Relaxed structures: Fm-3m YH2(111) on I41md NbP(001)

7 cells of YH2(111) on 8 of NbP(001), with [1-21] along [010]; the film is strained by +4.9% and +3.8% in the plane and −1.2% along its normal. The learned potential PET-MAD placed the film on the substrate, for up to three pairs of terminations. DFT then relaxed up to 6 Å on each side of the interface, with the rest of the substrate held and the rest of the film rigid, and the same atoms of each slab alone.

The interface (56 H, 40 Nb, 40 P and 28 Y atoms), relaxed in r2SCAN+rVV10:
164
Lattice="-6.6686 0 0 -3.3343 -13.3372 0 0 0 38.4" pbc="T T F"
P -8.335 -11.678 6.962
P -5.001 -11.678 6.962
P -8.335 -8.344 6.962
P -5.001 -8.344 6.962
P -5.001 -5.01 6.962
P -1.667 -5.01 6.962
P -5.001 -1.675 6.962
P -1.667 -1.675 6.962
Nb -6.665 -10.011 7.845
Nb -3.331 -10.011 7.845
Nb -6.665 -6.677 7.845
Nb -3.331 -6.677 7.845
Nb -6.665 -3.343 7.845
Nb -3.331 -3.343 7.845
Nb -6.665 -0.009 7.845
Nb -3.331 -0.009 7.845
P -6.667 -11.678 9.781
P -3.333 -11.678 9.781
P -6.667 -8.343 9.781
P -3.333 -8.343 9.781
P -6.667 -5.009 9.781
P -3.333 -5.009 9.781
P -6.667 -1.675 9.781
P -3.333 -1.675 9.781
Nb -8.335 -10.009 10.747
Nb -5 -10.009 10.747
Nb -8.335 -6.675 10.747
Nb -5 -6.675 10.747
Nb -5 -3.341 10.747
Nb -1.666 -3.341 10.747
Nb -5 -0.006 10.747
Nb -1.666 -0.006 10.747
P -6.669 -10.003 12.637
P -3.334 -10.003 12.637
P -6.669 -6.669 12.637
P -3.334 -6.669 12.637
P -6.669 -3.334 12.637
P -3.334 -3.334 12.637
P -3.334 0 12.637
P 0 0 12.637
Nb -8.336 -11.67 13.58
Nb -5.002 -11.67 13.58
Nb -8.336 -8.336 13.58
Nb -5.002 -8.336 13.58
Nb -5.002 -5.002 13.58
Nb -1.667 -5.002 13.58
Nb -5.002 -1.667 13.58
Nb -1.667 -1.667 13.58
P -8.334 -10.016 15.473
P -5.011 -10.012 15.472
P -5.011 -6.66 15.472
P -1.665 -6.656 15.473
P -5.008 -3.33 15.495
P -1.671 -3.329 15.498
P -5.006 -0.006 15.498
P -1.674 -0.005 15.496
Nb -6.677 -11.674 16.436
Nb -3.336 -11.668 16.434
Nb -6.688 -8.336 16.401
Nb -3.325 -8.336 16.372
Nb -6.678 -4.998 16.436
Nb -3.336 -5.004 16.434
Nb -6.673 -1.664 16.462
Nb -3.339 -1.671 16.461
P -8.401 -8.336 18.328
P -4.953 -8.337 18.26
P -8.349 -11.652 18.406
P -5.008 -11.633 18.37
P -5.008 -5.039 18.369
P -1.68 -5.021 18.406
P -5.012 -1.679 18.427
P -1.678 -1.656 18.426
Nb -6.67 -9.913 19.138
Nb -6.669 -6.761 19.137
Nb -6.674 -13.273 19.224
Nb -3.348 -9.988 19.194
Nb -3.35 -6.685 19.194
Nb -6.673 -3.401 19.223
Nb -3.347 -3.333 19.234
Nb -0.013 -0.002 19.236
H -6.563 -8.337 20.488
H -6.329 -12.489 21
H -6.329 -4.188 20.999
H -3.068 -10.197 21.097
H -3.068 -6.48 21.096
H -3.012 -2.832 21.083
H -6.347 -0.508 21.083
Y -8.466 -12.002 21.639
Y -8.56 -8.338 21.602
Y -1.797 -4.676 21.636
Y -5.174 -10.538 21.737
Y -5.174 -6.143 21.737
Y -5.151 -2.359 21.708
Y -1.818 -0.981 21.709
H -7.363 -10.197 22.426
H -4.226 -8.339 22.409
H -7.363 -6.481 22.426
H -4.062 -12.261 22.467
H -4.063 -4.418 22.467
H -0.679 -2.685 22.481
H -4.014 -0.655 22.481
H -8.511 -12.141 23.944
H -8.536 -8.34 23.913
H -1.842 -4.539 23.942
H -5.192 -10.255 23.982
H -5.193 -6.425 23.983
H -5.171 -2.598 23.978
H -1.837 -0.745 23.978
Y -4.085 -8.339 24.64
Y -4.063 -12.168 24.667
Y -7.426 -10.243 24.668
Y -7.426 -6.435 24.667
Y -4.063 -4.51 24.666
Y -0.722 -2.649 24.676
Y -4.056 -0.692 24.675
H -6.294 -8.34 25.348
H -6.28 -12.145 25.377
H -2.958 -10.243 25.371
H -2.959 -6.436 25.371
H -6.28 -4.535 25.376
H -2.943 -2.622 25.375
H -6.277 -0.721 25.375
H -4.063 -12.149 26.905
H -7.397 -10.244 26.905
H -4.063 -8.338 26.905
H -7.397 -6.433 26.905
H -4.063 -4.528 26.905
H -0.729 -2.622 26.905
H -4.063 -0.717 26.905
Y -6.283 -12.151 27.621
Y -2.949 -10.246 27.621
Y -6.283 -8.341 27.621
Y -2.949 -6.435 27.621
Y -6.283 -4.53 27.621
Y -2.949 -2.624 27.621
Y -6.283 -0.719 27.621
H -8.5 -12.146 28.346
H -5.166 -10.241 28.346
H -8.5 -8.336 28.346
H -5.166 -6.43 28.346
H -1.831 -4.525 28.346
H -5.166 -2.62 28.346
H -1.831 -0.714 28.346
H -6.278 -12.141 29.931
H -2.943 -10.236 29.931
H -6.278 -8.331 29.931
H -2.943 -6.426 29.931
H -6.278 -4.52 29.931
H -2.944 -2.615 29.931
H -6.278 -0.71 29.931
Y -8.493 -12.145 30.531
Y -5.159 -10.239 30.531
Y -8.493 -8.334 30.531
Y -5.159 -6.428 30.531
Y -1.824 -4.523 30.531
Y -5.159 -2.618 30.531
Y -1.824 -0.713 30.531
H -4.042 -12.136 31.424
H -7.376 -10.23 31.424
H -4.042 -8.325 31.424
H -7.376 -6.42 31.424
H -4.042 -4.514 31.424
H -0.708 -2.609 31.424
H -4.042 -0.704 31.424

The strained slab of Fm-3m YH2(111) alone (56 H and 28 Y atoms), relaxed in r2SCAN+rVV10:
84
Lattice="-6.6686 0 0 -3.3343 -13.3372 0 0 0 24" pbc="T T F"
H -6.316 -12.151 6.783
H -2.982 -10.245 6.783
H -6.316 -8.34 6.783
H -2.982 -6.435 6.783
H -6.316 -4.529 6.783
H -2.982 -2.624 6.783
H -6.316 -0.719 6.783
Y -8.538 -12.15 7.678
Y -5.204 -10.245 7.678
Y -8.538 -8.34 7.678
Y -5.204 -6.434 7.678
Y -1.87 -4.529 7.678
Y -5.204 -2.624 7.678
Y -1.87 -0.719 7.678
H -4.087 -12.15 8.228
H -7.422 -10.245 8.228
H -4.087 -8.34 8.228
H -7.422 -6.434 8.228
H -4.087 -4.529 8.228
H -0.753 -2.624 8.228
H -4.087 -0.718 8.228
H -8.538 -12.151 9.84
H -5.204 -10.246 9.84
H -8.538 -8.341 9.84
H -5.204 -6.435 9.84
H -1.869 -4.53 9.84
H -5.204 -2.624 9.84
H -1.869 -0.719 9.84
Y -4.087 -12.15 10.518
Y -7.421 -10.245 10.518
Y -4.087 -8.339 10.518
Y -7.421 -6.434 10.518
Y -4.087 -4.529 10.518
Y -0.752 -2.623 10.518
Y -4.087 -0.718 10.518
H -6.302 -12.15 11.254
H -2.968 -10.245 11.254
H -6.302 -8.339 11.254
H -2.968 -6.434 11.254
H -6.302 -4.529 11.254
H -2.968 -2.623 11.254
H -6.302 -0.718 11.254
H -4.085 -12.149 12.765
H -7.419 -10.244 12.765
H -4.085 -8.338 12.765
H -7.419 -6.433 12.765
H -4.085 -4.528 12.765
H -0.75 -2.622 12.765
H -4.085 -0.717 12.765
Y -6.304 -12.151 13.481
Y -2.97 -10.246 13.481
Y -6.304 -8.341 13.481
Y -2.97 -6.435 13.481
Y -6.305 -4.53 13.481
Y -2.97 -2.624 13.481
Y -6.304 -0.719 13.481
H -8.522 -12.146 14.206
H -5.187 -10.241 14.206
H -8.522 -8.336 14.206
H -5.187 -6.43 14.206
H -1.853 -4.525 14.206
H -5.187 -2.62 14.206
H -1.853 -0.714 14.206
H -6.299 -12.141 15.79
H -2.965 -10.236 15.79
H -6.299 -8.331 15.79
H -2.965 -6.426 15.79
H -6.299 -4.52 15.79
H -2.965 -2.615 15.79
H -6.299 -0.71 15.79
Y -8.514 -12.145 16.391
Y -5.18 -10.239 16.391
Y -8.514 -8.334 16.391
Y -5.18 -6.428 16.391
Y -1.846 -4.523 16.391
Y -5.18 -2.618 16.391
Y -1.846 -0.713 16.391
H -4.063 -12.136 17.284
H -7.398 -10.23 17.284
H -4.063 -8.325 17.284
H -7.398 -6.42 17.284
H -4.063 -4.514 17.284
H -0.729 -2.609 17.284
H -4.063 -0.704 17.284
